Relaxed structures: amorphous Ta0.5Tm0.5O1.71N0.19 on 4H-SiC

The learned potential PET-MAD made the insulator by melting and quenching. DFT then relaxed each cell, the stacks only partly.

A cell of the glass alone (N6O59Ta17Tm17), relaxed in r2SCAN:
99
Lattice="11.2841 0.0636 0.0356 0.0636 11.5969 0.1237 0.0356 0.1237 10.3818" pbc="T T T"
O 1.606 5.071 0.176
N 10.348 9.511 0.237
Ta 7.903 7.005 0.433
Tm 3.355 3.914 0.539
N 1.524 7.712 0.533
Ta 6.341 2.236 0.608
O 9.838 6.653 0.561
Ta 3.085 9.188 0.586
O 1.819 10.648 0.673
O 10.502 3.958 0.85
O 4.777 8.388 1.285
O 2.467 2.106 1.383
Ta 11.117 7.998 1.373
O 7.523 8.456 1.434
Tm 6.337 10.225 1.399
O 10.854 0.227 1.755
O 6.1 0.774 1.874
Tm 0.094 2.225 1.986
N 7.798 5.58 1.974
Ta 9.765 5.126 2.133
N 7.161 2.955 2.48
O 4.487 3.796 2.5
O 10.906 6.501 2.738
O 2.837 8.896 2.65
O 8.01 10.986 2.839
Ta 6.246 4.584 2.897
O 0.119 9.014 2.868
Ta 4.556 8.185 3.232
Ta 7.679 1.202 3.258
O 5.14 6.381 3.343
Tm 3.173 2.014 3.39
O 10.147 3.873 3.441
O 5.715 9.583 3.52
Tm 10.061 10.659 3.535
O 9.523 1.312 3.766
O 1.178 2.432 3.831
O 3.21 11.528 4.156
Tm 1.632 9.039 4.515
O 6.807 0.923 4.838
O 6.232 4.507 4.769
O 8.92 9.313 4.773
O 3.602 7.924 4.949
O 0.163 10.502 5.184
Tm 10.858 2.859 5.26
O 2.487 5.056 5.337
Tm 6.986 10.093 5.267
O 4.176 1.97 5.418
Tm 4.499 5.803 5.531
O 0.522 7.461 5.639
O 10.476 5.209 5.948
O 8.583 3.224 5.989
O 6.176 8.287 6.009
Ta 3.505 11.678 6.005
O 1.675 1.067 6.209
Tm 6.233 2.718 6.171
Tm 9.814 8.347 6.314
Ta 1.12 5.777 6.419
O 2.405 10.074 6.46
O 5.077 10.689 6.45
O 10.383 1.184 6.74
O 8.346 6.699 6.813
Ta 0.415 11.324 6.95
Tm 2.88 2.875 7.043
O 0.931 3.784 6.997
Ta 8.871 4.828 6.951
O 4.648 4.137 7.106
Tm 4.03 8.617 7.117
O 2.623 6.77 7.321
O 7.965 9.677 7.296
O 5.288 6.622 7.397
O 6.907 1.276 7.573
O 10.521 9.896 7.66
O 3.706 0.834 7.791
O 7.092 4.259 7.774
Ta 6.904 7.928 7.849
Tm 8.786 1.911 8.203
O 9.702 3.995 8.392
O 0.573 6.018 8.369
O 5.637 9.121 8.531
Tm 5.68 11.413 8.584
Ta 5.595 5.157 8.7
O 1.184 11.4 8.724
O 2.592 3.055 9.139
N 8.557 8.088 9.141
Ta 8.993 9.942 9.113
O 9.717 0.248 9.195
O 3.137 8.484 9.196
Tm 0.439 3.833 9.294
Ta 2.145 6.665 9.364
O 3.837 5.742 9.51
N 6.627 6.537 9.488
Tm 2.822 0.969 9.864
O 5.041 1.573 9.942
O 7.404 10.749 9.887
O 0.405 1.764 10.167
O 7.959 2.176 10.177
O 5.628 4.111 10.415
O 4.346 10.74 10.439
Ta 11.303 11.459 10.461

A cell of the glass alone (N6O59Ta17Tm17), relaxed in r2SCAN:
99
Lattice="11.154 0.0634 -0.0774 0.0634 11.4385 0.037 -0.0774 0.037 11.0278" pbc="T T T"
Tm 2.295 11.334 0.115
Ta 6.79 10.188 0.151
Ta 8.558 1.428 0.304
O 7.974 8.721 0.289
O 2.466 1.945 0.363
Tm 3.475 8.286 0.472
O 0.29 10.821 0.672
O 5.15 9.764 0.8
Tm 8.59 6.629 0.903
O 10.47 7.722 1.103
Tm 5.749 3.388 1.175
O 0.91 5.236 1.426
O 9.809 1.57 1.584
O 7.693 11.363 1.555
O 6.817 5.189 1.71
O 3.694 3.763 1.756
O 9.51 4.813 1.871
O 4.852 7.195 1.911
Tm 3.045 5.769 2.14
O 2.024 7.886 2.129
O 2.295 0.219 2.247
N 4.861 1.386 2.18
Ta 2.996 2.002 2.339
N 7.386 2.45 2.471
Tm 0.101 0.243 2.626
O 0.994 2.589 2.625
O 7.834 7.373 2.799
Ta 0.263 7.937 2.847
Ta 6.451 0.776 2.945
Ta 0.303 4.3 2.987
Ta 6.112 6.453 3.088
Ta 8.357 4.002 3.152
O 10.625 9.613 3.266
O 6.452 10.269 3.411
O 10.646 6.572 3.707
O 1.856 4.94 3.833
O 4.641 5.404 3.816
N 9.974 3.632 4.084
O 9.895 0.797 4.32
O 7.507 5.257 4.263
O 3.03 2.255 4.4
O 4.189 9.403 4.57
O 1.263 10.902 4.648
O 1.526 8.137 4.71
O 6.247 7.515 4.804
O 6.258 0.956 4.87
Tm 8.672 7.132 4.969
Ta 6.16 9.371 4.995
Tm 3.455 4.365 5.26
Ta 2.55 9.754 5.342
Ta 10.047 2.241 5.546
O 8.153 2.803 5.525
O 0.724 2.946 5.475
Tm 10.194 10.443 5.525
O 8.069 9.425 5.579
Ta 2.088 1.557 6.022
O 5.27 3.437 5.973
O 10.385 8.289 6.02
Ta 6.552 2.224 6.281
O 2.172 5.774 6.429
Ta 0.956 7.278 6.425
O 3.21 11.341 6.423
O 0.301 0.805 6.587
O 10.733 5.938 6.726
O 5.747 9.876 6.774
O 9.018 0.288 6.966
O 8.198 6.492 6.975
N 2.123 8.892 7.08
N 2.621 2.762 7.306
Tm 0.8 4.207 7.326
O 10.124 2.994 7.457
O 6.109 0.899 7.697
Tm 7.696 10.243 7.762
O 7.078 3.123 8.073
Ta 9.534 7.038 8.125
Tm 4.443 10.863 8.236
O 0.483 7.483 8.419
Tm 10.524 0.802 8.515
O 10.776 10.078 8.645
O 8.792 8.651 8.732
Ta 1.421 9.441 8.858
Tm 8.856 3.866 9.071
O 1.547 11.466 9.082
O 4.176 1.293 9.271
Ta 5.922 2.14 9.348
O 1.246 4.446 9.369
O 6.219 10.11 9.354
Tm 2.88 3.093 9.659
N 9.479 5.967 9.713
O 3.252 9.741 9.732
O 9.729 2.177 9.991
O 4.928 3.592 10.096
O 8.751 11.257 10.232
Tm 0.835 6.218 10.507
O 1.184 8.554 10.541
O 6.415 0.924 10.684
O 7.449 3.11 10.668
Tm 10.009 9.505 10.68
O 2.926 6.366 11.022

A cell of the glass alone (N6O59Ta17Tm17), relaxed in r2SCAN:
99
Lattice="11.0474 -0.2243 0.0487 -0.2243 11.0286 -0.1711 0.0487 -0.1711 11.0544" pbc="T T T"
O 3.352 7.168 -0.041
Tm 5.629 10.453 0.244
O 7.841 0.452 0.444
O 8.688 7.479 0.426
O 0.513 0.552 0.533
O 1.33 8.74 0.461
O 5.916 2.773 0.697
O 3.654 4.274 0.73
Tm 2.182 10.861 0.857
O 9.654 9.67 0.979
O 6.188 8.512 1.28
Ta 8.989 5.179 1.683
N 4.01 9.885 1.848
O 1.244 2.889 1.9
O 8.361 3.253 1.89
Tm 5.451 4.405 1.963
O 7.227 5.9 2.031
Tm 2.747 7.834 2.026
O 10.223 6.625 2.288
Ta 9.612 8.419 2.419
O 4.455 6.568 2.621
O 2.49 0.688 3.087
Tm 6.241 7.686 3.29
O 3.958 4.096 3.515
O 2.002 6.471 3.542
O 8.133 8.725 3.453
O 9.487 4.44 3.639
O 10.815 9.07 3.621
Ta 3.655 10.432 3.565
Ta 1.355 2.29 3.695
Ta 8.205 2.759 3.768
O 8.097 0.889 3.944
O 10.891 1.108 3.863
O 6.496 3.426 3.912
O 2.397 9.07 3.897
O 4.927 0.893 4.324
Ta 3.643 5.842 4.336
O 5.179 9.249 4.527
O 0.689 3.821 4.631
O 5.387 6.643 4.977
Tm 9.754 10.72 5.035
Tm 1.017 7.924 5.103
Tm 4.677 2.821 5.255
Tm 6.617 0.047 5.404
O 2.479 2.07 5.437
O 9.048 2.937 5.508
Ta 10.312 4.592 5.52
O 9.21 6.24 5.558
O 3.083 7.251 5.805
O 3.688 4.651 5.903
O 0.666 6.006 6.14
O 6.277 1.917 6.411
N 10.74 9.113 6.382
Ta 5.206 8.003 6.473
O 8.369 -0.179 6.588
N 7.087 7.87 6.746
O 0.06 1.073 6.764
O 5.439 9.964 7.019
O 7.076 4.983 7.187
Ta 8.333 6.493 7.246
Ta 1.848 2.041 7.339
Tm 2.624 5.713 7.324
Tm 7.886 2.813 7.406
O 9.643 4.36 7.404
O 2.176 -0.093 7.507
O 1.375 3.842 7.651
O 4.904 6.493 7.679
Ta 0.091 10.468 7.687
O 3.631 1.922 8.026
O 3.502 8.449 8.129
Tm 3.885 10.749 8.237
Tm 7.371 10.539 8.374
O 9.808 6.807 8.561
Ta 5.87 5.249 8.817
O 8.337 1.476 8.989
O 0.977 9.128 8.985
N 3.923 4.58 9.092
Tm 10.764 4.84 9.127
O 7.343 6.532 9.094
O 1.022 1.718 9.16
O 6.5 3.464 9.176
O 1.586 6.444 9.288
N 9.599 10.05 9.251
O 5.665 0.513 9.679
Ta 2.518 8.271 9.713
O 6.624 8.909 9.897
Tm 4.639 2.48 10.095
Tm 10.364 8.125 10.184
O 3.486 9.859 10.28
O 1.222 4.159 10.539
Ta 2.909 5.162 10.535
Tm 7.918 2.603 10.81
O 5.8 5.743 10.777
N 9.304 4.612 10.933
Ta 6.95 7.317 10.925
Ta 9.706 0.041 11.045
O 2.883 1.499 11.034
O 10.11 1.943 11.024
Ta 1.067 2.241 11.019

A cell of the glass alone (N6O59Ta17Tm17), relaxed in r2SCAN:
99
Lattice="11.4566 -0.1167 0.3879 -0.1167 10.5169 0.1865 0.3879 0.1865 11.0136" pbc="T T T"
Tm 0.049 2.235 0.347
O 2.822 4.53 0.623
O 5.518 8.199 0.568
O 9.581 0.932 0.743
O 6.763 3.056 0.664
O 10.441 4.018 0.699
O 1.151 8.925 0.676
O 7.522 6.518 0.769
O 0.254 6.351 0.856
O 1.954 1.513 1.087
O 4.319 2.308 1.338
O 8.692 9.072 1.262
O 3.02 6.968 1.551
O 3.914 9.97 1.647
Ta 3.17 0.844 2.339
O 0.252 3.306 2.333
Ta 8.647 -0.02 2.363
O 7.163 1.116 2.423
Ta 5.881 2.645 2.446
Ta 10.861 4.929 2.353
Ta 3.257 5.086 2.371
O 5.08 4.598 2.481
O 8.93 5.042 2.461
Tm 1.064 7.763 2.48
Tm 4.684 8.144 2.642
Tm 8.434 7.205 2.739
O 1.259 5.519 3.024
O 10.257 0.727 3.198
O 10.525 6.974 3.367
O 2.757 3.572 3.537
N 4.654 1.515 3.624
O 6.447 7.313 3.616
O 2.058 10.235 3.695
O 6.79 3.549 3.891
N 3.789 6.453 3.901
N 8.187 9.257 3.954
Ta 1.013 3.829 4.253
O 10.569 4.391 4.495
O 5.004 9.363 4.533
Tm 5.742 5.515 4.679
O 1.197 7.614 4.758
O 0.759 2.013 4.917
Ta 10.669 0.867 5.017
Tm 8.501 3.913 5.113
O 8.483 6.111 5.138
Ta 4.852 0.65 5.312
Ta 6.815 8.687 5.275
Tm 10.766 6.366 5.432
Ta 2.76 6.352 5.483
N 1.243 5.017 5.774
Tm 1.681 9.434 5.841
O 9.343 1.858 5.88
O 10.997 9.812 5.94
O 3.224 0.493 6.182
O 5.347 2.257 6.231
O 6.01 7.157 6.248
O 6.401 10.384 6.258
N 4.074 5.223 6.437
O 6.697 4.541 6.501
O 3.055 7.856 6.619
O 8.036 8.529 6.758
O 9.278 4.336 7.128
Ta 5.061 3.747 7.332
Tm 7.945 6.277 7.268
O 10.262 7.174 7.383
O 3.328 2.953 7.869
O 1.248 9.81 7.948
Tm 1.696 1.495 8.001
O 7.601 1.897 7.989
Ta 9.574 2.681 8.039
O 11.501 2.739 7.991
Tm 1.75 4.575 8.072
Tm 4.564 7.232 8.071
Tm 7.622 10.17 8.105
O 9.804 0.528 8.497
O 3.402 5.657 8.992
O 0.678 6.324 9.002
O 5.977 9.001 9.013
O 5.733 3.642 9.131
O 6.51 6.475 9.098
Ta 10.548 7.163 9.189
O 2.934 0.557 9.647
O 9.163 6.037 9.595
O 3.147 8.389 9.621
O 8.674 8.668 9.591
O 1.657 3.162 9.741
N 8.984 3.159 9.738
O 0.365 0.696 9.833
Ta 7.146 2.251 9.864
Ta 1.563 9.629 9.893
O 5.44 1.341 10.082
O 7.912 0.476 10.223
O 11.043 8.732 10.242
Tm 3.73 2.837 10.4
Ta 7.169 7.689 10.353
Tm 4.672 9.883 10.484
Ta 9.777 10.375 10.476
Tm 2.422 6.535 10.659
Tm 8.779 4.693 11.359

A cell of the glass alone (N6O59Ta17Tm17), relaxed in r2SCAN:
99
Lattice="11.1886 -0.2991 -0.2923 -0.2991 11.6893 0.2201 -0.2923 0.2201 10.4863" pbc="T T T"
O 6.441 1.33 -0.022
N 4.705 6.565 0.158
Ta 7.602 2.919 0.31
Tm 9.449 10.139 0.306
Tm 1.8 1.952 0.399
N 1.2 6.699 0.534
Tm 8.389 6.16 0.583
O 9.795 8.058 0.952
O 1.654 11.353 1.034
O 0.774 3.82 1.147
O 6.062 8.74 1.114
O 10.376 5.387 1.26
Ta 4.899 1.577 1.375
O 4.607 11.296 1.461
N 8.94 1.698 1.685
O 3.397 2.886 1.731
O 6.194 2.983 1.752
Ta 10.072 3.363 1.76
O 7.885 10.529 1.77
O 8.324 4.2 1.913
Tm 2.562 5.013 2.045
Ta 5.188 7.034 1.954
Ta 0.187 7.516 1.974
N 7.064 6.517 2.325
O 10.34 10.842 2.38
O 1.082 9.127 2.532
Ta 8.88 0.169 2.785
O 1.46 1.33 2.819
Tm 5.865 10.116 2.773
Ta 1.049 11.162 2.817
O 4.539 5.504 2.892
O 4.265 8.465 2.905
O 4.786 1.202 3.236
O 1.533 6.633 3.177
O 9.923 6.75 3.331
O 10.502 3.373 3.612
Tm 6.546 4.28 3.551
O 7.216 0.033 3.675
Ta 8.087 7.099 3.816
Tm 3.019 2.352 4.038
O 2.189 4.358 3.994
Tm 2.533 8.321 4.335
O 7.013 8.611 4.259
O 9.863 0.659 4.415
O 2.192 10.763 4.354
N 7.849 2.76 4.844
O 4.961 3.425 4.782
Tm 0.358 5.648 4.762
O 7.52 5.751 4.861
Tm 6.036 1.383 5.216
Ta 9.597 2.405 5.195
O 0.608 7.774 5.254
O 4.056 7.106 5.352
Tm 3.654 5.028 5.626
O 3.746 1.088 5.654
O 4.739 10.222 5.846
O 10.724 3.905 5.985
Tm 5.71 8.206 6.14
O 2.169 3.087 6.28
O 10.67 10.139 6.294
Ta 3.093 10.928 6.259
O 2.171 9.282 6.439
O 1.707 5.673 6.487
O 9.706 7.424 6.656
O 7.274 0.19 6.764
Ta 0.201 8.756 6.821
O 9.777 1.562 7.031
O 7.539 9.158 6.985
O 6.927 6.645 7.298
Tm 8.886 10.862 7.265
O 5.534 1.746 7.547
Ta 1.068 4.153 7.482
O 4.158 4.48 7.701
Tm 3.48 2.212 7.765
Ta 8.369 7.756 7.984
O 2.832 11.544 8.059
O 4.672 7.819 8.156
O 10.639 3.687 8.412
Ta 6.679 0.644 8.504
O 0.817 8.441 8.525
Tm 5.483 5.778 8.684
O 1.677 2.822 8.807
O 9.245 9.331 8.843
Ta 9.62 2.086 8.928
O 7.683 2.401 8.864
O 8.557 0.095 9.039
O 1.303 5.455 9.024
O 9.453 6.307 9.203
Tm 2.372 7.346 9.348
O 5.467 10.664 9.283
O 7.029 7.745 9.629
Ta 5.245 8.757 9.779
O 10.729 1.031 9.987
O 3.543 1.641 10.138
O 6.755 4.797 10.089
Ta -0.347 5.465 10.14
O 3.374 9.131 10.081
Tm 3.058 11.164 10.211
N 9.274 3.601 10.284

A periodic stack with two interfaces, and hydrogen caps where the channel is cut (C120H24N8O64Si120Ta16Tm16), relaxed in r2SCAN:
368
Lattice="9.2284 5.328 0 -9.2284 5.328 0 0 0 44.297" pbc="T T T"
Si 1.54 2.66 0.018
Si -6.164 5.312 0.041
Si -3.09 5.323 0.005
Si 6.207 5.357 0.033
Si -1.53 8.002 0.032
Si 1.513 7.987 0
Si 4.597 7.983 0.009
Si 0.005 10.645 0.036
C -3.059 1.812 0.622
C 0.006 1.772 0.63
C -4.622 4.436 0.635
C 1.566 4.436 0.593
C 4.647 4.425 0.599
C -1.534 4.453 0.609
C -6.145 7.103 0.604
C -3.067 7.096 0.616
C -0.004 7.084 0.619
C 3.064 7.088 0.6
C -1.514 9.768 0.667
C 1.538 9.761 0.651
Si -3.072 1.786 2.509
Si -0.002 1.774 2.518
Si 3.078 1.778 2.509
Si -4.617 4.437 2.518
Si -1.539 4.443 2.507
Si 1.547 4.441 2.497
Si 4.619 4.434 2.494
Si -3.075 7.104 2.51
Si 0 7.096 2.511
Si 3.072 7.097 2.495
Si -1.532 9.768 2.53
Si 1.539 9.765 2.525
C -1.538 0.888 3.142
C 1.538 0.888 3.142
C -6.152 3.552 3.142
C -3.076 3.552 3.142
C 0 3.552 3.142
C 3.076 3.552 3.142
C 6.152 3.552 3.142
C -4.614 6.216 3.142
C -1.538 6.216 3.142
C 1.538 6.216 3.142
C 4.614 6.216 3.142
C 0 8.88 3.142
Si -1.538 0.888 5.036
Si 1.538 0.888 5.036
Si -6.152 3.552 5.036
Si -3.076 3.552 5.036
Si 0 3.552 5.036
Si 3.076 3.552 5.036
Si 6.152 3.552 5.036
Si -4.614 6.216 5.036
Si -1.538 6.216 5.036
Si 1.538 6.216 5.036
Si 4.614 6.216 5.036
Si 0 8.88 5.036
C -3.076 1.776 5.666
C 0 1.776 5.666
C 3.076 1.776 5.666
C -7.69 4.44 5.666
C -4.614 4.44 5.666
C -1.538 4.44 5.666
C 1.538 4.44 5.666
C 4.614 4.44 5.666
C 7.69 4.44 5.666
C -3.076 7.104 5.666
C 0 7.104 5.666
C 3.076 7.104 5.666
Si -3.076 1.776 7.554
Si 0 1.776 7.554
Si 3.076 1.776 7.554
Si -7.69 4.44 7.554
Si -4.614 4.44 7.554
Si -1.538 4.44 7.554
Si 1.538 4.44 7.554
Si 4.614 4.44 7.554
Si 7.69 4.44 7.554
Si -3.076 7.104 7.554
Si 0 7.104 7.554
Si 3.076 7.104 7.554
C 0 0 8.178
C -4.614 2.664 8.178
C -1.538 2.664 8.178
C 1.538 2.664 8.178
C 4.614 2.664 8.178
C -6.152 5.328 8.178
C -3.076 5.328 8.178
C 0 5.328 8.178
C 3.076 5.328 8.178
C 6.152 5.328 8.178
C -1.538 7.992 8.178
C 1.538 7.992 8.178
Si 0 0 10.071
Si -4.614 2.664 10.071
Si -1.538 2.664 10.071
Si 1.538 2.664 10.071
Si 4.614 2.664 10.071
Si -6.152 5.328 10.071
Si -3.076 5.328 10.071
Si 0 5.328 10.071
Si 3.076 5.328 10.071
Si 6.152 5.328 10.071
Si -1.538 7.992 10.071
Si 1.538 7.992 10.071
C -3.076 1.776 10.702
C 0 1.776 10.702
C 3.076 1.776 10.702
C -7.69 4.44 10.702
C -4.614 4.44 10.702
C -1.538 4.44 10.702
C 1.538 4.44 10.702
C 4.614 4.44 10.702
C 7.69 4.44 10.702
C -3.076 7.104 10.702
C 0 7.104 10.702
C 3.076 7.104 10.702
H -3.076 1.776 11.772
H 0 1.776 11.772
H 3.076 1.776 11.772
H -7.69 4.44 11.772
H -4.614 4.44 11.772
H -1.538 4.44 11.772
H 1.538 4.44 11.772
H 4.614 4.44 11.772
H 7.69 4.44 11.772
H -3.076 7.104 11.772
H 0 7.104 11.772
H 3.076 7.104 11.772
H -3.076 1.776 15.632
H 0 1.776 15.632
H 3.076 1.776 15.632
H -7.69 4.44 15.632
H -4.614 4.44 15.632
H -1.538 4.44 15.632
H 1.538 4.44 15.632
H 4.614 4.44 15.632
H 7.69 4.44 15.632
H -3.076 7.104 15.632
H 0 7.104 15.632
H 3.076 7.104 15.632
C -3.076 1.776 16.702
C 0 1.776 16.702
C 3.076 1.776 16.702
C -7.69 4.44 16.702
C -4.614 4.44 16.702
C -1.538 4.44 16.702
C 1.538 4.44 16.702
C 4.614 4.44 16.702
C 7.69 4.44 16.702
C -3.076 7.104 16.702
C 0 7.104 16.702
C 3.076 7.104 16.702
Si 0 0 17.333
Si -4.614 2.664 17.333
Si -1.538 2.664 17.333
Si 1.538 2.664 17.333
Si 4.614 2.664 17.333
Si -6.152 5.328 17.333
Si -3.076 5.328 17.333
Si 0 5.328 17.333
Si 3.076 5.328 17.333
Si 6.152 5.328 17.333
Si -1.538 7.992 17.333
Si 1.538 7.992 17.333
C 0 0 19.227
C -4.614 2.664 19.227
C -1.538 2.664 19.227
C 1.538 2.664 19.227
C 4.614 2.664 19.227
C -6.152 5.328 19.227
C -3.076 5.328 19.227
C 0 5.328 19.227
C 3.076 5.328 19.227
C 6.152 5.328 19.227
C -1.538 7.992 19.227
C 1.538 7.992 19.227
Si -3.076 1.776 19.85
Si 0 1.776 19.85
Si 3.076 1.776 19.85
Si -7.69 4.44 19.85
Si -4.614 4.44 19.85
Si -1.538 4.44 19.85
Si 1.538 4.44 19.85
Si 4.614 4.44 19.85
Si 7.69 4.44 19.85
Si -3.076 7.104 19.85
Si 0 7.104 19.85
Si 3.076 7.104 19.85
C -3.076 1.776 21.738
C 0 1.776 21.738
C 3.076 1.776 21.738
C -7.69 4.44 21.738
C -4.614 4.44 21.738
C -1.538 4.44 21.738
C 1.538 4.44 21.738
C 4.614 4.44 21.738
C 7.69 4.44 21.738
C -3.076 7.104 21.738
C 0 7.104 21.738
C 3.076 7.104 21.738
Si -1.538 0.888 22.369
Si 1.538 0.888 22.369
Si -6.152 3.552 22.369
Si -3.076 3.552 22.369
Si 0 3.552 22.369
Si 3.076 3.552 22.369
Si 6.152 3.552 22.369
Si -4.614 6.216 22.369
Si -1.538 6.216 22.369
Si 1.538 6.216 22.369
Si 4.614 6.216 22.369
Si 0 8.88 22.369
C -1.538 0.888 24.262
C 1.538 0.888 24.262
C -6.152 3.552 24.262
C -3.076 3.552 24.262
C 0 3.552 24.262
C 3.076 3.552 24.262
C 6.152 3.552 24.262
C -4.614 6.216 24.262
C -1.538 6.216 24.262
C 1.538 6.216 24.262
C 4.614 6.216 24.262
C 0 8.88 24.262
Si -0.004 1.773 24.881
Si 3.068 1.772 24.899
Si -4.614 4.436 24.899
Si 1.537 4.443 24.91
Si 4.609 4.441 24.9
Si 7.69 4.447 24.879
Si -1.528 4.451 24.88
Si -3.077 7.107 24.877
Si 0 7.096 24.903
Si 3.083 7.092 24.892
Si 6.145 7.098 24.876
Si 1.531 9.766 24.895
C 7.683 4.462 26.744
C 6.129 7.094 26.743
C -0.027 1.777 26.761
C -4.614 4.435 26.826
C 1.53 4.441 26.823
C 4.603 4.431 26.796
C -1.521 4.474 26.762
C -6.182 7.085 26.8
C -3.085 7.119 26.759
C -0.009 7.091 26.811
C 3.083 7.073 26.791
C 1.513 9.759 26.796
Si -1.577 2.684 27.315
Si -3.056 5.359 27.337
Si 1.491 2.65 27.418
Si 4.592 2.652 27.38
Si -6.185 5.306 27.434
Si 6.154 5.328 27.415
Si 9.189 5.342 27.405
Si -1.546 8.039 27.371
Si 1.54 7.968 27.376
Si 4.616 7.959 27.413
Si 0.008 5.325 27.502
Si 3.079 5.291 27.479
N -1.773 2.835 28.989
O 6.14 5.332 29.022
O -2.983 5.388 29.042
O -4.669 7.941 29.013
O -1.561 8.131 28.974
O -0.044 0.098 29.056
N 1.346 2.736 29.142
O -6.26 5.257 29.077
N 1.717 7.889 29.097
O 0.06 5.321 29.21
N 4.597 7.923 29.222
N 3.048 5.264 29.288
Ta -3.151 3.633 30.012
Ta 3.01 7.133 30.137
Ta 1.584 4.143 30.296
Tm 5.144 4.202 30.429
Tm -1.605 6.698 30.384
Tm 1.202 9.647 30.396
Tm -0.571 1.747 30.466
Tm -5.413 6.568 30.513
O 3.104 3.28 31.291
O -4.063 4.985 31.416
O -3.378 7.684 31.357
O -0.076 8.132 31.367
O -2.156 3.016 31.455
O -7.546 6.082 31.462
O 2.879 8.38 31.636
O 1.879 5.942 31.747
O 0.434 3.37 31.79
O 7.418 5.624 31.775
O 4.664 5.588 32.246
N -1.244 5.959 32.647
Ta 0.141 7.159 32.942
Tm 1.978 2.255 32.973
Tm -4.993 3.926 33.101
Ta 6.431 5.97 33.266
Tm -3.341 6.8 33.29
Tm -1.526 3.764 33.413
Ta 3.031 5.637 33.396
O -3.434 2.434 33.457
O -5.501 6.271 33.579
O 2.802 3.993 34.003
O 1.563 6.661 34.244
O -1.202 1.457 34.26
O 6.303 4.361 34.324
O -3.271 4.821 34.266
O -0.466 8.377 34.259
O 4.097 6.413 34.783
O 1.349 1.864 35.008
O -6.083 3.733 34.973
O -2.655 7.021 35.358
N -0.859 4.312 35.536
Tm -6.284 5.771 35.595
Ta -0.221 1.207 35.945
Tm 1.128 8.242 35.853
Ta -2.117 8.81 35.979
O -8.288 5.056 36.23
Ta -2.943 5.159 36.176
Ta 4.189 7.52 36.374
O -3.501 3.284 36.588
O 7.53 5.403 36.582
O -4.555 5.787 36.779
O -0.671 8.083 36.98
Ta -0.233 4.301 37.245
O 1.442 5.172 37.326
O 2.669 7.987 37.261
O -0.168 2.373 37.447
O -3.195 8.691 37.433
O 4.39 6.049 37.475
O -1.751 5.404 37.764
Tm 6.177 5.328 38.639
Ta 2.694 5.327 38.935
Tm -1.768 7.465 38.944
O 4.198 4.368 39.432
O 2.779 6.869 39.804
O 1.386 4.439 39.993
O -3.399 6.86 40.113
N -1.871 9.414 40.091
O 5.707 6.548 40.205
O -1.408 4.105 40.292
O -0.147 7.386 40.264
O 0.235 1.953 40.48
O -6.18 6.742 40.535
O -4.653 4.354 40.558
O 1.245 9.828 40.555
Tm -3.052 2.937 41.242
Ta 0.064 3.788 41.306
Ta -4.491 6.099 41.319
Tm 2.891 8.412 41.257
Ta -0.493 8.899 41.269
Ta 1.454 0.901 41.384
Tm 4.977 4.558 41.513
O 1.424 2.567 42.645
O -1.367 2.818 42.634
O 0.074 5.15 42.642
O 3.287 5.252 42.596
O -4.548 7.857 42.593
O -9.139 5.293 42.667
O -6.225 5.345 42.664
O -3.248 5.317 42.657
O 6.341 5.455 42.738
O 4.536 8.009 42.67
O -1.503 8.12 42.702
O 1.389 8.068 42.676
Si 3.122 5.315 44.208
Si -1.504 2.684 44.287
Si 0.022 5.315 44.289
Si -4.591 7.97 44.264
